Relaxed structures: Ge/Al0.625Ga0.375As0.875Sb0.125 on GaAs(110)

Each layer is strained to the substrate's lattice, and an alloy is one quasirandom cell.

Bulk Al0.625Ga0.375As0.875Sb0.125, strained in its (110) plane (10 Al, 14 As, 6 Ga and 2 Sb atoms), relaxed in r2SCAN+rVV10:
32
Lattice="7.9917 0 0 0 11.302 0 0 0 8.1531" pbc="T T T"
Al 4 0.021 1.02
Al 7.99 0.058 1.02
As 1.951 4.17 1.021
As 6.039 4.172 1.02
Al 3.996 5.469 1.018
Al 7.991 5.659 1.021
As 1.971 9.941 1.018
As 6.022 9.936 1.022
As 0 1.398 3.059
As 3.997 1.404 3.059
Ga 1.982 2.805 3.062
Ga 6.011 2.805 3.06
As 0.005 7.058 3.055
Sb 3.99 7.056 3.052
Al 1.896 8.58 3.062
Ga 6.081 8.554 3.061
Al 4 0.02 5.095
Al 7.99 0.058 5.094
As 1.962 4.178 5.095
As 6.028 4.18 5.095
Ga 3.996 5.505 5.094
Ga 7.991 5.66 5.091
As 1.971 9.944 5.098
As 6.023 9.939 5.092
As 0.002 1.398 7.132
As 3.997 1.405 7.132
Al 1.982 2.806 7.134
Ga 6.013 2.805 7.131
As 0.001 7.051 7.135
Sb 3.997 7.055 7.137
Al 1.897 8.569 7.131
Al 6.096 8.569 7.131

A superlattice of the two layers (20 Al, 28 As, 12 Ga, 64 Ge and 4 Sb atoms), relaxed in r2SCAN:
128
Lattice="7.9917 0 0 0 11.302 0 0 0 32.2937" pbc="T T T"
Ge 3.996 0.024 1.01
Ge 1.989 4.238 0.965
Ge 6.004 4.249 0.977
Ge 0.006 5.676 1.017
Ge 1.978 9.934 0.953
Ge 6.014 9.935 0.953
Ge 0 0.051 1.071
Ge 3.991 5.609 1.164
Ge 0.003 1.505 3.028
Ge 3.994 1.503 2.975
Ge 1.99 2.914 3.013
Ge 6.003 2.906 3.014
Ge 0 7.159 2.977
Ge 3.998 7.154 3.04
Ge 2 8.571 2.988
Ge 5.993 8.572 2.989
Ge 0.002 0.068 5.003
Ge 3.997 0.081 4.979
Ge 2.002 4.325 5.01
Ge 5.992 4.325 5.007
Ge 0.001 5.736 4.982
Ge 3.997 5.742 5.026
Ge 2.002 9.963 5.002
Ge 5.992 9.964 5.003
Ge 0.001 1.493 6.993
Ge 3.997 1.496 6.985
Ge 1.997 2.909 7.005
Ge 5.997 2.909 7.004
Ge 0.001 7.148 6.989
Ge 3.997 7.149 7.014
Ge 2 8.561 7.009
Ge 5.994 8.562 7.01
Ge 0.001 0.089 8.994
Ge 3.997 0.088 8.993
Ge 1.997 4.317 9.009
Ge 5.997 4.317 9.008
Ge 0.001 5.735 8.993
Ge 3.997 5.727 8.993
Ge 1.998 9.977 9.008
Ge 5.997 9.977 9.009
Ge 0.002 1.493 10.993
Ge 3.997 1.495 10.998
Ge 1.998 2.909 11.015
Ge 5.997 2.909 11.014
Ge 0.001 7.146 10.996
Ge 3.997 7.148 10.97
Ge 2 8.559 11.008
Ge 5.994 8.559 11.01
Ge 0.001 0.079 12.984
Ge 3.997 0.094 13.005
Ge 2.002 4.337 13.01
Ge 5.992 4.338 13.008
Ge 0.001 5.749 13.006
Ge 3.997 5.756 12.962
Ge 2.003 9.976 13.011
Ge 5.991 9.977 13.013
Ge 1.991 2.832 14.948
Ge 6.003 2.834 14.946
Ge 0 1.43 15.008
Ge 3.998 7.085 14.997
Ge 1.998 8.497 14.971
Ge 5.996 8.5 14.976
Ge 3.998 1.432 15.052
Ge 0 7.087 15.057
Al 4 5.514 16.869
As 1.98 4.157 17.023
As 6.015 4.155 17.023
Al 0 5.616 17.035
As 1.983 9.863 17.032
As 6.009 9.862 17.038
Al 0 11.29 16.989
Al 3.996 11.27 17.04
As 0 1.322 19.04
Ga 1.99 2.732 19.037
Ga 6.002 2.731 19.04
Sb 3.988 6.967 19.013
As 3.996 1.326 19.084
As 0.003 6.974 19.087
Al 1.895 8.488 19.068
Ga 6.077 8.464 19.064
As 1.959 4.096 21.077
As 6.029 4.1 21.078
Ga 3.995 5.419 21.061
Ga 7.99 5.577 21.104
As 1.968 9.874 21.084
As 6.024 9.868 21.079
Al 3.999 11.244 21.106
Al 7.988 11.293 21.084
As 0.001 1.322 23.124
As 3.996 1.328 23.131
Al 1.983 2.726 23.112
Ga 6.01 2.728 23.113
As -0.001 6.976 23.131
Sb 3.996 6.974 23.111
Al 1.896 8.49 23.107
Al 6.095 8.489 23.105
As 1.951 4.099 25.139
As 6.035 4.103 25.143
As 1.971 9.861 25.139
As 6.019 9.856 25.141
Al 3.993 5.399 25.162
Al 7.99 5.582 25.157
Al 3.998 11.239 25.157
Al 7.988 11.276 25.159
As 3.996 1.326 27.185
As 7.99 1.321 27.195
Ga 1.982 2.725 27.167
Ga 6.009 2.727 27.17
As 0.004 6.982 27.182
Sb 3.986 6.974 27.218
Al 1.893 8.502 27.175
Ga 6.078 8.474 27.17
As 1.958 4.085 29.196
As 6.031 4.084 29.204
Ga 7.988 5.562 29.201
As 1.966 9.877 29.193
As 6.025 9.865 29.186
Al 4.001 11.238 29.213
Al 7.986 11.293 29.241
Ga 3.997 5.397 29.258
As 4.003 1.363 31.227
As 0.001 6.994 31.213
Al 1.89 8.526 31.233
Al 6.102 8.525 31.231
As 7.986 1.367 31.282
Al 1.993 2.777 31.268
Ga 5.999 2.803 31.3
Sb 3.996 7.005 31.277
